Relaxed structures from a DFT study of an O vacancy near the interface of monoclinic HfO2(001) on amorphous SiO2

They can include metastable forms and reference structures, such as a clean host or a free molecule. Learned potentials proposed many of the starting structures, and made any amorphous part.

A reaction's end (HHf50O177Si39, charge +1), relaxed in r2SCAN:
267
Lattice="11.4649 0 0 0.1224 11.5557 0 0 0 26.6217" pbc="T T T"
O 10.476 1.843 0.117
O 0.518 4.08 0.062
O 2.885 8.633 0.116
O 7.934 8.839 0.125
O 3.438 11.32 0.097
O 1.162 6.732 0.22
O 6.154 4.152 0.303
O 2.783 2.296 0.514
O 9.639 5.311 0.534
O 0.592 9.313 0.523
O 7.454 0.259 0.628
Hf 5.683 11.408 0.667
O 5.453 7.006 0.789
Hf 3.54 6.773 0.983
Hf 9.998 9.02 0.984
Hf 0.776 2.237 1.221
Hf 7.757 4.497 1.245
Hf 9.123 0.79 1.409
Hf 4.722 3.184 1.363
Hf 0.127 5.585 1.585
Hf 2.408 10.101 1.559
Hf 6.822 7.999 1.687
O 1.19 0.317 1.787
O 8.307 2.694 1.823
O 3.615 4.885 1.77
O 5.849 9.739 1.9
O 10.634 7.362 2.022
O 5.474 1.455 2.357
O 10.131 10.697 2.42
O 0.913 3.779 2.548
O 7.751 6.173 2.473
O 3.293 8.364 2.594
O 10.814 1.755 2.744
O 8.615 8.678 2.746
O 6.298 4.033 2.828
O 1.689 6.28 2.821
O 3.851 10.971 2.802
O 3.544 2.849 3.239
O 10.324 5.12 3.242
O 8.139 0.562 3.3
O 1.24 9.737 3.282
O 5.898 7.592 3.519
Hf 0.209 0.005 3.655
Hf 7.141 2.302 3.683
Hf 2.629 4.618 3.692
Hf 9.497 6.976 3.72
Hf 4.841 9.358 3.758
Hf 3.977 1.058 4.032
Hf 1.776 7.938 4.133
Hf 8.672 10.311 4.11
Hf 10.86 3.357 4.15
Hf 6.325 5.695 4.172
O 1.938 0.787 4.421
O 8.854 3.04 4.521
O 4.325 5.407 4.481
O 6.663 10.035 4.481
O 11.231 7.556 4.59
O 5.869 1.316 5.048
O 1.309 3.637 5.101
O 8.222 5.932 5.128
O 10.552 10.55 5.073
O 3.653 8.247 5.18
O 11.14 1.467 5.333
O 6.597 3.782 5.392
O 2.065 6.085 5.418
O 8.956 8.393 5.407
O 4.38 10.721 5.377
O 3.599 2.043 5.922
O 1.371 8.988 5.931
O 10.501 4.395 5.968
O 8.285 11.309 5.959
O 5.966 6.596 6.077
Hf 1.591 1.742 6.271
Hf 8.482 4.062 6.341
Hf 6.289 10.962 6.311
Hf 3.936 6.366 6.372
Hf 10.861 8.637 6.353
Hf 9.912 0.424 6.723
Hf 5.326 2.74 6.716
Hf 0.776 5.084 6.768
Hf 7.702 7.362 6.8
Hf 3.118 9.65 6.754
O 4.355 4.52 7.123
O 6.73 9.141 7.143
O 2.155 11.449 7.061
O 8.989 2.246 7.164
O 11.334 6.885 7.27
O 6.225 1.047 7.685
O 1.647 3.377 7.701
O 10.891 10.286 7.682
O 8.588 5.671 7.775
O 4.023 7.959 7.794
O 0.109 1.306 7.907
O 7.027 3.635 7.988
O 2.451 5.936 8.035
O 4.789 10.517 7.978
O 9.359 8.212 8.093
O 1.998 9.284 8.519
O 8.858 0.09 8.594
O 4.291 2.421 8.575
O 11.152 4.742 8.622
O 6.692 7.065 8.712
Hf 7.906 1.88 8.914
Hf 3.335 4.216 8.941
Hf 1.087 11.102 8.854
Hf 5.682 8.824 8.986
Hf 10.249 6.541 9.083
Hf 4.719 0.58 9.312
Hf 0.133 2.913 9.313
Hf 7.133 5.218 9.405
Hf 2.536 7.551 9.445
Hf 9.388 9.833 9.425
O 2.714 0.216 9.704
O 5.12 4.928 9.792
O 7.395 9.572 9.8
O 9.634 2.414 9.919
O 0.544 7.118 9.998
O 6.611 0.83 10.289
O 2.011 3.15 10.266
O 11.28 10.128 10.284
O 0.432 1.031 10.406
O 8.995 5.394 10.387
O 4.436 7.745 10.415
O 7.336 3.314 10.531
O 2.85 5.576 10.605
O 5.108 10.21 10.612
O 9.727 7.965 10.82
O 4.326 1.552 11.12
O 2.155 8.842 11.109
O 11.255 3.855 11.238
O 9.024 10.868 11.301
Hf 2.291 1.328 11.426
O 6.761 6.136 11.505
Hf 9.211 3.683 11.588
Hf 4.764 5.9 11.581
Hf 0.189 8.261 11.724
Hf 7.044 10.476 11.679
Hf 10.656 0.179 11.769
Hf 6.142 2.204 11.814
Hf 1.537 4.598 11.99
Hf 3.849 9.38 12.022
O 5.076 3.912 12.407
Hf 8.404 7.053 12.434
O 1.537 6.822 12.538
O 7.466 8.772 12.468
O 2.797 11.102 12.462
O 2.583 2.94 12.786
O 11.556 10.129 12.832
O 7.219 0.692 12.918
O 0.801 0.855 12.885
O 9.658 1.676 12.851
O 7.645 3.107 13.046
O 4.098 7.557 12.983
O 9.402 5.026 13.07
O 5.344 10.611 13.139
O 3.325 5.262 13.237
O 10.543 7.169 13.219
Si 4.003 3.302 13.513
Si 1.455 10.906 13.51
O 4.852 1.761 13.597
O 0.494 4.807 13.636
Si 2.779 6.76 13.588
Si 8.254 1.742 13.682
O 2.167 9.309 13.87
Si 10.636 5.647 13.955
Si 5.004 0.222 14.259
O 8.036 6.871 14.387
H 10.256 10.757 15.029
O 3.922 3.602 15.056
O 2.382 7.124 15.112
O 1.32 11.338 15.108
O 3.799 11.462 15.07
O 8.195 1.712 15.301
Si 1.79 8.629 15.338
O 6.121 0.285 15.407
O 10.475 5.45 15.55
O 0.203 8.669 15.575
Si 8.136 7.455 15.88
O 9.044 8.798 15.863
Si 10.402 9.642 15.964
Si 2.61 11.091 16.073
Si 6.877 1.42 16.269
O 6.668 7.802 16.427
O 5.995 2.777 16.46
Si 4.59 3.606 16.515
O 2.574 9.504 16.45
O 4.746 5.167 16.875
O 8.753 6.486 17.046
Si 10.173 5.727 17.122
O 2.613 0.388 17.393
O 10.616 10.232 17.448
O 3.489 2.925 17.463
O 4.458 7.743 17.64
O 7.185 0.793 17.719
O 11.391 6.647 17.692
Si 5.976 8.334 17.774
O 6.264 9.923 17.818
Si 4.07 6.189 17.947
O 2.475 6.005 18.014
O 10.076 4.477 18.186
Si 2.901 1.69 18.299
Si 7.087 11.033 18.678
Si 1.099 6.362 18.781
O 1.47 2.053 18.916
Si 10.209 10.559 18.977
O 8.588 10.6 19.131
O 6.523 7.75 19.196
O 4.764 5.779 19.348
O 10.817 0.391 19.372
O 4.025 1.338 19.374
Si 10.673 4.322 19.723
O 0.614 5.134 19.72
O 1.344 7.677 19.666
O 10.808 9.401 19.939
Si 0.355 1.513 19.96
O 6.133 11.286 19.965
Si 6.01 6.498 20.084
O 10.897 2.806 20.222
O 7.246 5.494 20.293
Si 0.77 8.901 20.524
O 1.885 10.088 20.476
Si 4.859 0.692 20.585
O 9.692 4.947 20.847
O 1.176 0.946 21.259
O 5.726 1.831 21.314
Si 8.232 5.049 21.497
O 5.422 6.898 21.55
O 3.843 11.547 21.539
Si 2.243 11.209 21.606
O 5.147 4.255 21.982
O 7.67 3.615 22.074
O 0.571 8.47 22.075
Si 6.162 3.029 22.281
Si 4.989 5.747 22.604
O 8.232 6.197 22.667
O 1.781 10.576 23.05
O 3.503 5.875 23.159
Si 0.783 9.321 23.431
O 5.984 2.412 23.784
O 5.97 5.827 23.891
Si 7.368 6.595 23.993
O 10.82 9.818 23.985
O 10.113 0.695 24.341
O 7.097 8.158 24.268
O 11.197 2.989 24.425
O 1.708 4.631 24.379
O 8.298 10.384 24.505
O 3.494 1.415 24.578
Si 3.206 5.156 24.587
O 1.357 8.378 24.612
O 10.72 5.518 24.764
Si 9.82 10.754 24.816
Si 4.789 2.401 24.853
O 4.15 3.873 24.922
Si 0.317 4.353 25.071
Si 11.069 1.614 25.214
O 8.146 6.018 25.301
Si 7.276 9.402 25.299
O 1.107 1.08 25.691
O 5.946 10.197 25.717
O 3.435 6.174 25.765
Si 9.682 6.221 25.777
Si 2.745 1.088 25.978
O 10.132 7.732 26.016
Si 1.385 8.211 26.209
O 5.221 1.815 26.33
O 9.975 10.767 26.44

A reaction's end (HHf50O177Si39, charge +1), relaxed in r2SCAN:
267
Lattice="11.4649 0 0 0.1224 11.5557 0 0 0 26.6217" pbc="T T T"
O 10.488 1.852 0.115
O 0.529 4.091 0.058
O 2.875 8.65 0.088
O 7.939 8.855 0.124
O 3.443 11.331 0.092
O 1.164 6.74 0.208
O 6.151 4.174 0.302
O 2.778 2.306 0.516
O 9.644 5.315 0.538
O 0.586 9.321 0.509
O 7.451 0.269 0.631
Hf 5.677 11.421 0.69
O 5.46 7.027 0.767
Hf 3.548 6.795 0.96
Hf 9.997 9.03 0.986
Hf 0.78 2.245 1.227
Hf 7.758 4.506 1.244
Hf 9.123 0.799 1.41
Hf 4.726 3.207 1.382
Hf 2.404 10.109 1.548
Hf 0.133 5.595 1.587
Hf 6.827 8.005 1.686
O 1.187 0.323 1.782
O 8.309 2.702 1.817
O 3.61 4.91 1.756
O 5.858 9.745 1.898
O 10.637 7.371 2.016
O 5.475 1.464 2.364
O 10.134 10.703 2.417
O 0.916 3.787 2.548
O 7.752 6.18 2.471
O 3.292 8.373 2.57
O 8.618 8.684 2.743
O 10.818 1.76 2.753
O 6.297 4.04 2.825
O 1.681 6.291 2.824
O 3.857 10.983 2.78
O 3.55 2.869 3.241
O 10.33 5.129 3.242
O 8.144 0.571 3.297
O 1.247 9.748 3.281
O 5.893 7.6 3.507
Hf 0.216 0.014 3.663
Hf 7.147 2.311 3.685
Hf 2.626 4.635 3.697
Hf 9.502 6.984 3.722
Hf 4.839 9.367 3.748
Hf 3.977 1.068 4.028
Hf 1.773 7.946 4.132
Hf 8.678 10.318 4.11
Hf 10.867 3.366 4.158
Hf 6.326 5.706 4.173
O 1.94 0.805 4.412
O 8.861 3.049 4.516
O 4.327 5.42 4.473
O 6.663 10.045 4.468
O 11.231 7.566 4.589
O 5.871 1.329 5.039
O 1.314 3.648 5.104
O 8.227 5.943 5.126
O 10.56 10.56 5.075
O 3.649 8.263 5.163
O 11.152 1.479 5.358
O 6.605 3.798 5.385
O 2.066 6.093 5.419
O 8.96 8.403 5.405
O 4.376 10.736 5.356
O 3.601 2.044 5.919
O 1.369 8.979 5.94
O 8.291 11.317 5.949
O 10.504 4.404 5.967
O 5.966 6.611 6.066
Hf 1.599 1.744 6.288
Hf 8.488 4.068 6.343
Hf 6.29 10.975 6.295
Hf 3.934 6.381 6.371
Hf 10.861 8.636 6.365
Hf 9.918 0.421 6.732
Hf 5.327 2.765 6.706
Hf 3.112 9.666 6.747
Hf 0.78 5.081 6.779
Hf 7.708 7.365 6.798
O 2.121 11.444 7.044
O 4.354 4.542 7.115
O 6.733 9.149 7.124
O 8.993 2.248 7.151
O 11.335 6.88 7.272
O 6.226 1.062 7.661
O 1.653 3.371 7.706
O 10.895 10.282 7.694
O 8.587 5.671 7.777
O 4.011 7.973 7.776
O 4.789 10.534 7.939
O 0.106 1.296 7.978
O 7.029 3.642 7.984
O 2.445 5.94 8.043
O 9.361 8.207 8.095
O 4.308 2.458 8.549
O 2.015 9.313 8.539
O 8.842 0.086 8.566
O 11.156 4.727 8.628
O 6.68 7.064 8.694
Hf 7.921 1.886 8.906
Hf 1.094 11.117 8.896
Hf 3.333 4.23 8.952
Hf 5.676 8.83 8.951
Hf 10.254 6.533 9.094
Hf 4.73 0.611 9.262
Hf 0.161 2.913 9.358
Hf 7.131 5.226 9.404
Hf 9.39 9.844 9.419
Hf 2.5 7.558 9.459
O 2.715 0.31 9.623
O 5.115 4.946 9.804
O 7.398 9.546 9.781
O 9.645 2.425 9.904
O 0.527 7.111 10.004
O 6.609 0.85 10.26
O 2.023 3.202 10.28
O 11.28 10.152 10.301
O 8.982 5.408 10.403
O 4.427 7.768 10.394
O 7.344 3.326 10.524
O 5.124 10.249 10.54
O 0.483 1.044 10.59
O 2.846 5.614 10.624
O 9.719 7.954 10.835
O 4.332 1.614 11.053
O 2.108 8.807 11.145
O 11.243 3.89 11.246
O 8.978 10.922 11.23
Hf 2.373 1.238 11.488
O 6.748 6.158 11.507
Hf 9.204 3.659 11.585
Hf 4.751 5.937 11.576
Hf 7.043 10.471 11.646
Hf 10.632 0.096 11.836
Hf 6.131 2.221 11.782
Hf 0.159 8.263 11.789
Hf 3.845 9.464 11.925
Hf 1.537 4.59 11.984
O 2.883 11.11 12.283
O 5.037 3.917 12.389
Hf 8.413 7.055 12.404
O 7.487 8.777 12.457
O 1.502 6.815 12.599
O 9.605 1.707 12.797
O 2.541 2.906 12.81
O 7.187 0.687 12.888
O 11.041 9.924 12.89
O 4.028 7.652 12.998
O 7.588 3.114 13.057
O 9.381 4.969 13.094
O 5.345 10.586 13.122
O 3.333 5.285 13.248
O 0.483 0.498 13.341
O 10.536 7.103 13.265
O 4.835 1.755 13.545
Si 3.983 3.282 13.494
Si 8.211 1.739 13.646
Si 2.777 6.775 13.589
O 0.497 4.747 13.656
Si 10.63 5.575 13.947
O 1.606 9.405 14.136
Si 4.923 0.211 14.203
Si 0.487 10.722 14.295
O 8.051 6.864 14.379
O 3.635 11.527 14.904
O 3.892 3.558 15.045
O 2.452 7.15 15.139
O 8.149 1.632 15.265
O 5.991 0.265 15.41
Si 1.903 8.618 15.52
O 10.478 5.377 15.566
O 9.219 8.847 15.627
O 1.218 11.39 15.724
Si 8.237 7.55 15.804
Si 10.536 9.725 15.921
Si 6.826 1.373 16.23
O 0.379 8.494 16.233
Si 2.737 11.13 16.17
O 5.984 2.752 16.441
O 6.806 7.932 16.413
O 2.86 9.506 16.448
Si 4.584 3.581 16.486
O 4.777 5.147 16.814
H 0.207 7.681 16.905
O 8.89 6.658 17.034
Si 10.174 5.701 17.109
O 10.361 10.394 17.375
O 3.14 0.327 17.48
O 3.491 2.963 17.49
O 4.559 7.691 17.609
O 7.176 0.769 17.683
O 11.487 6.584 17.667
Si 6.051 8.334 17.769
Si 4.168 6.149 17.927
O 6.233 9.926 17.865
O 2.56 6.007 18.051
O 10.056 4.528 18.23
Si 3.001 1.689 18.337
Si 7.035 11.062 18.692
O 1.452 1.837 18.75
Si 1.193 6.32 18.827
Si 10.115 10.579 18.962
O 6.608 7.711 19.172
O 8.511 10.621 19.226
O 4.88 5.712 19.306
O 10.756 0.362 19.424
O 3.984 1.613 19.595
Si 10.695 4.313 19.747
O 0.653 5.103 19.718
O 1.347 7.67 19.663
O 10.798 9.347 19.776
Si 0.372 1.459 19.898
O 6.036 11.367 19.921
O 10.962 2.788 20.146
Si 6.093 6.465 20.069
O 7.339 5.479 20.31
O 1.841 10.098 20.444
Si 0.73 8.912 20.484
Si 4.836 0.761 20.661
O 9.761 4.914 20.913
O 1.197 0.96 21.215
O 5.789 1.768 21.468
Si 8.287 5.042 21.549
O 5.457 6.87 21.511
O 3.826 11.522 21.544
Si 2.226 11.204 21.588
O 5.204 4.239 21.984
O 0.489 8.502 22.033
O 7.725 3.612 22.125
Si 6.217 3.029 22.356
Si 5.018 5.736 22.586
O 8.266 6.209 22.693
O 1.743 10.57 23.02
O 3.523 5.861 23.119
Si 0.737 9.325 23.412
O 6.04 2.481 23.879
O 5.984 5.844 23.879
Si 7.378 6.616 24.009
O 10.782 9.829 23.969
O 10.117 0.712 24.339
O 7.104 8.179 24.27
O 11.225 2.995 24.42
O 1.698 4.685 24.362
O 8.278 10.418 24.509
O 3.52 1.437 24.586
Si 3.206 5.185 24.57
O 1.323 8.381 24.585
O 10.703 5.514 24.761
Si 9.804 10.777 24.818
Si 4.799 2.437 24.894
O 4.134 3.899 24.929
Si 0.323 4.368 25.07
Si 11.082 1.623 25.214
O 8.139 6.032 25.321
Si 7.269 9.425 25.309
O 1.118 1.077 25.674
O 3.443 6.226 25.724
O 5.936 10.211 25.728
Si 9.683 6.228 25.785
Si 2.753 1.101 25.979
O 10.134 7.739 26.012
Si 1.375 8.219 26.191
O 5.215 1.84 26.365
O 9.972 10.78 26.437

A reaction's end (HHf50O177Si39, charge +1), relaxed in HSE06:
267
Lattice="11.4649 0 0 0.1224 11.5557 0 0 0 26.6217" pbc="T T T"
O 10.492 1.84 0.118
O 0.524 4.082 0.061
O 2.891 8.637 0.114
O 7.947 8.838 0.112
O 3.454 11.328 0.102
O 1.18 6.739 0.227
O 6.169 4.143 0.311
O 2.796 2.302 0.515
O 9.637 5.311 0.523
O 0.602 9.313 0.522
O 7.468 0.268 0.622
Hf 5.705 11.411 0.65
O 5.459 7.016 0.786
Hf 3.549 6.779 0.975
Hf 10.01 9.02 0.976
Hf 0.79 2.238 1.22
Hf 7.765 4.495 1.253
Hf 9.133 0.795 1.412
Hf 4.73 3.187 1.368
Hf 0.13 5.591 1.583
Hf 2.416 10.105 1.56
Hf 6.827 8.007 1.679
O 1.204 0.322 1.792
O 8.319 2.694 1.83
O 3.631 4.894 1.778
O 5.854 9.746 1.894
O 10.639 7.362 2.021
O 5.478 1.46 2.355
O 10.135 10.701 2.417
O 0.914 3.785 2.545
O 7.753 6.179 2.47
O 3.293 8.368 2.592
O 10.83 1.755 2.74
O 8.624 8.679 2.736
O 6.314 4.033 2.831
O 1.691 6.277 2.821
O 3.854 10.967 2.81
O 3.548 2.85 3.231
O 10.327 5.121 3.232
O 8.147 0.562 3.295
O 1.246 9.74 3.276
O 5.902 7.595 3.506
Hf 0.218 0.004 3.651
Hf 7.15 2.3 3.681
Hf 2.636 4.619 3.685
Hf 9.502 6.975 3.713
Hf 4.847 9.357 3.752
Hf 3.979 1.06 4.03
Hf 10.865 3.358 4.148
Hf 1.777 7.939 4.13
Hf 8.676 10.311 4.107
Hf 6.327 5.699 4.17
O 1.944 0.789 4.423
O 8.861 3.04 4.522
O 4.331 5.406 4.484
O 6.669 10.035 4.48
O 11.235 7.559 4.588
O 5.869 1.321 5.045
O 1.309 3.642 5.099
O 8.222 5.938 5.123
O 10.553 10.557 5.069
O 3.653 8.252 5.176
O 11.151 1.468 5.327
O 6.608 3.782 5.389
O 2.075 6.086 5.412
O 8.966 8.393 5.398
O 4.393 10.719 5.374
O 3.605 2.049 5.912
O 1.377 8.992 5.922
O 8.291 11.313 5.949
O 10.506 4.4 5.956
O 5.97 6.604 6.065
Hf 1.599 1.748 6.265
Hf 8.49 4.067 6.334
Hf 10.869 8.643 6.345
Hf 6.298 10.967 6.304
Hf 3.943 6.37 6.363
Hf 9.916 0.431 6.72
Hf 5.331 2.748 6.713
Hf 3.123 9.657 6.749
Hf 0.78 5.09 6.764
Hf 7.706 7.369 6.795
O 4.363 4.526 7.123
O 6.736 9.146 7.14
O 2.163 11.454 7.061
O 8.996 2.251 7.162
O 11.338 6.888 7.264
O 6.226 1.053 7.68
O 1.649 3.383 7.699
O 10.894 10.291 7.677
O 8.585 5.678 7.767
O 4.022 7.967 7.788
O 0.118 1.307 7.9
O 7.037 3.635 7.98
O 2.46 5.936 8.025
O 4.799 10.519 7.971
O 9.367 8.214 8.083
O 2.004 9.29 8.509
O 8.862 0.093 8.582
O 4.294 2.424 8.563
O 11.156 4.744 8.608
O 6.693 7.067 8.697
Hf 1.093 11.105 8.844
Hf 7.911 1.881 8.905
Hf 3.34 4.217 8.932
Hf 5.687 8.826 8.975
Hf 10.253 6.54 9.07
Hf 4.72 0.584 9.306
Hf 0.136 2.916 9.309
Hf 7.134 5.221 9.398
Hf 2.534 7.553 9.435
Hf 9.389 9.836 9.417
O 2.719 0.221 9.701
O 5.124 4.928 9.791
O 7.398 9.577 9.793
O 9.639 2.414 9.915
O 0.546 7.123 9.99
O 6.609 0.84 10.283
O 2.013 3.157 10.265
O 11.278 10.14 10.277
O 0.442 1.035 10.399
O 8.995 5.393 10.369
O 4.433 7.752 10.406
O 7.347 3.316 10.52
O 2.857 5.579 10.593
O 5.116 10.211 10.602
O 9.735 7.965 10.808
O 4.33 1.562 11.107
O 2.155 8.839 11.096
O 11.258 3.863 11.222
O 9.028 10.875 11.286
Hf 2.299 1.331 11.419
O 6.763 6.145 11.492
Hf 9.218 3.688 11.573
Hf 4.765 5.908 11.57
Hf 0.191 8.263 11.712
Hf 7.051 10.481 11.667
Hf 10.661 0.18 11.76
Hf 6.145 2.215 11.805
Hf 1.542 4.604 11.982
Hf 3.849 9.383 12.007
O 5.079 3.919 12.404
Hf 8.403 7.062 12.433
O 2.796 11.099 12.449
O 1.536 6.823 12.526
O 7.473 8.781 12.459
O 9.659 1.668 12.847
O 2.59 2.946 12.782
O 11.558 10.133 12.822
O 7.215 0.701 12.908
O 0.807 0.851 12.873
O 7.657 3.106 13.028
O 4.095 7.562 12.968
O 9.395 5.039 13.051
O 5.349 10.618 13.122
O 3.323 5.271 13.22
O 10.542 7.169 13.209
Si 4.01 3.306 13.504
Si 1.458 10.904 13.496
O 4.855 1.767 13.583
O 0.485 4.81 13.616
Si 2.778 6.768 13.572
Si 8.256 1.742 13.671
Si 10.63 5.647 13.939
O 2.164 9.308 13.853
Si 5.013 0.228 14.24
O 8.035 6.88 14.383
O 3.952 3.622 15.042
O 3.806 11.47 15.046
O 2.385 7.132 15.093
H 10.278 10.766 15.058
O 1.331 11.334 15.093
O 8.192 1.716 15.288
Si 1.8 8.636 15.325
O 6.122 0.293 15.394
O 10.47 5.434 15.531
O 0.22 8.677 15.588
Si 8.147 7.456 15.875
O 9.061 8.792 15.85
Si 10.413 9.638 15.978
Si 2.626 11.091 16.05
Si 6.88 1.42 16.26
O 6.688 7.808 16.435
O 2.6 9.506 16.424
O 5.997 2.772 16.465
Si 4.595 3.602 16.511
O 4.746 5.155 16.893
O 8.768 6.481 17.032
Si 10.179 5.709 17.103
O 2.627 0.381 17.373
O 3.483 2.911 17.435
O 10.605 10.207 17.47
O 4.474 7.734 17.639
O 7.192 0.783 17.702
O 11.402 6.619 17.669
Si 5.987 8.329 17.779
O 6.268 9.917 17.831
O 2.482 6.012 18.027
Si 4.075 6.187 17.955
O 10.078 4.463 18.168
Si 2.899 1.682 18.28
Si 7.087 11.037 18.676
Si 1.094 6.352 18.776
O 1.466 2.031 18.893
Si 10.201 10.555 18.991
O 8.582 10.607 19.141
O 6.53 7.743 19.198
O 10.809 0.387 19.367
O 4.019 1.343 19.361
O 4.765 5.781 19.356
Si 10.67 4.31 19.706
O 0.608 5.125 19.709
O 1.309 7.668 19.662
Si 0.356 1.502 19.945
O 10.794 9.408 19.964
O 6.132 11.307 19.955
Si 6.012 6.497 20.086
O 10.904 2.798 20.206
O 7.241 5.487 20.287
Si 0.757 8.891 20.529
O 1.879 10.068 20.472
Si 4.85 0.698 20.572
O 9.684 4.927 20.826
O 1.177 0.932 21.238
O 5.702 1.84 21.309
Si 8.229 5.036 21.483
O 5.426 6.902 21.547
O 3.838 11.539 21.515
Si 2.241 11.195 21.589
O 5.156 4.264 21.989
O 7.668 3.604 22.061
O 0.572 8.459 22.08
Si 6.159 3.028 22.276
Si 4.997 5.755 22.604
O 8.237 6.188 22.646
O 1.785 10.569 23.035
O 3.512 5.878 23.159
Si 0.79 9.319 23.428
O 5.985 2.408 23.776
O 5.981 5.849 23.884
Si 7.385 6.604 23.972
O 10.83 9.821 23.979
O 7.126 8.168 24.248
O 10.136 0.696 24.344
O 11.213 2.987 24.429
O 1.718 4.629 24.378
O 8.313 10.392 24.496
O 3.5 1.417 24.579
Si 3.216 5.155 24.582
O 1.365 8.388 24.615
Si 4.794 2.402 24.848
O 10.735 5.514 24.764
Si 9.834 10.757 24.811
O 4.16 3.874 24.91
Si 0.331 4.351 25.071
Si 11.086 1.616 25.219
O 8.166 6.027 25.273
Si 7.295 9.405 25.287
O 1.124 1.092 25.703
O 5.968 10.197 25.706
O 3.441 6.165 25.764
Si 9.693 6.219 25.768
Si 2.764 1.095 25.985
O 10.149 7.723 26.021
Si 1.394 8.215 26.209
O 5.221 1.818 26.324
O 9.984 10.764 26.433
